Relaxed surfaces of ZnTe (F-43m)

Miller indices refer to the conventional cell with roughly a = 6.1 Å. A slab's termination, or an adsorbate's site, needn't be the most stable one. Unless it was free, the lattice is the bulk crystal's, which may come from another functional.

A (110) slab (4 Te and 4 Zn atoms), relaxed in r2SCAN+rVV10:
8
Lattice="4.3009 0 0 0 6.0824 0 0 0 20.7113" pbc="T T F"
Te 2.15 1.509 6.911
Zn 0 0.314 7.69
Zn 2.15 2.878 9.138
Te 0 4.421 9.351
Te 2.15 1.38 11.361
Zn 0 5.919 11.573
Zn 2.15 3.355 13.021
Te 0 4.551 13.8

A (110) slab with CO added as an adsorbate (1 C, 1 O, 8 Te and 8 Zn atoms), relaxed in r2SCAN+rVV10 with the first 8 atoms held:
18
Lattice="4.3009 6.0824 0 -4.3009 6.0824 0 0 0 20.7113" pbc="T T F"
Te -2.15 7.592 5.661
Te 2.15 7.592 5.661
Zn 0 0.314 6.44
Zn 0 6.396 6.44
Zn -2.15 8.96 7.888
Zn 2.15 8.96 7.888
Te 0 4.421 8.101
Te 0 10.504 8.101
Te -2.153 7.469 10.097
Te 2.15 7.463 10.119
Zn -0.004 5.918 10.311
Zn 0.002 11.997 10.317
Zn -2.151 3.35 11.794
Zn 2.149 3.141 12.009
Te 0.006 4.555 12.54
Te -0.002 10.634 12.545
C -2.156 7.999 13.777
O -2.163 7.545 14.806

A (110) slab with CO added as an adsorbate (1 C, 1 O, 8 Te and 8 Zn atoms), relaxed in r2SCAN+rVV10 with the first 8 atoms held:
18
Lattice="4.3009 6.0824 0 -4.3009 6.0824 0 0 0 20.7113" pbc="T T F"
Te -2.15 7.592 5.661
Te 2.15 7.592 5.661
Zn 0 0.314 6.44
Zn 0 6.396 6.44
Zn -2.15 8.96 7.888
Zn 2.15 8.96 7.888
Te 0 4.421 8.101
Te 0 10.504 8.101
Te -2.15 7.461 10.106
Te 2.151 7.461 10.113
Zn -0.001 5.92 10.324
Zn 0.002 12.002 10.323
Zn 2.151 3.324 11.801
Zn -2.15 3.354 11.774
Te 0.003 4.546 12.548
Te -0.001 10.629 12.548
O -2.148 7.67 14.074
C -2.148 6.769 14.755
